KAgBr2 (P-3m1)

KAgBr2 was built from KTlI2 (P-3m1; itself a randomly generated crystal) by replacing I by Br, then replacing Tl by Ag.

Method
We optimised the atoms and lattice with plane-wave PBE in GPAW, keeping the symmetry. We then ran the hybrid HSE03 (VASP) and LAK (VASP) on the result. For comparison we relaxed it with the machine-learned potential PET-MAD-S 1.6.

Computing times, on virtual CPUs of a shared server
Method | k-points | One run
PBE (GPAW) | 7×7×3 | 31 s on 2 CPUs
LAK (VASP) | 7×7×3 | not given
HSE03 (VASP) | 4×4×2 | not given
PET-MAD-S 1.6 | n/a | under 1 s on 1 CPU
One run is the wall time to compute the 4-atom cell from scratch, at fixed geometry with those k-points, plus any analysis of its bands, orbitals and charges, which differs between methods.

The formation energy's elemental references include the Br2 molecule.

Structure
data_KAgBr2
_symmetry_space_group_name_H-M 'P-3m1'
_symmetry_Int_Tables_number 164
_cell_length_a 4.359
_cell_length_b 4.359
_cell_length_c 7.405
_cell_angle_alpha 90
_cell_angle_beta 90
_cell_angle_gamma 120
loop_
_atom_site_label
_atom_site_fract_x
_atom_site_fract_y
_atom_site_fract_z
K1 0 0 0.5
Br1 0.6667 0.3333 0.2124
Ag1 0 0 0

Properties
Property | Method and value
Band gap (eV) | PBE gives 2.22, HSE03 gives 3.34, LAK gives 2.95
Formation energy (eV/atom) | PBE gives −1.074, PET-MAD-S 1.6 gives −1.276
Volume per atom (Å³) | PBE gives 30.46, PET-MAD-S 1.6 gives 29.34
Bulk modulus (GPa) | PET-MAD-S 1.6 gives 26
Harmonic-mean electron mass (m_e) | PBE gives 0.312, LAK gives 0.328
Harmonic-mean hole mass (m_e) | PBE gives 1.17, LAK gives 1.27
Highest TO phonon at Γ (cm⁻¹) | PBE gives 138, PET-MAD-S 1.6 gives 153

In PBE the gap is indirect; the valence edge is mainly Br p and Ag d; the conduction edge is mainly Ag s and Br s.

Stability
At 0 K, PBE finds almost no stiffness against one strain, though local-orbital PBE in the program CP2K finds no imaginary vibration at the zone centre.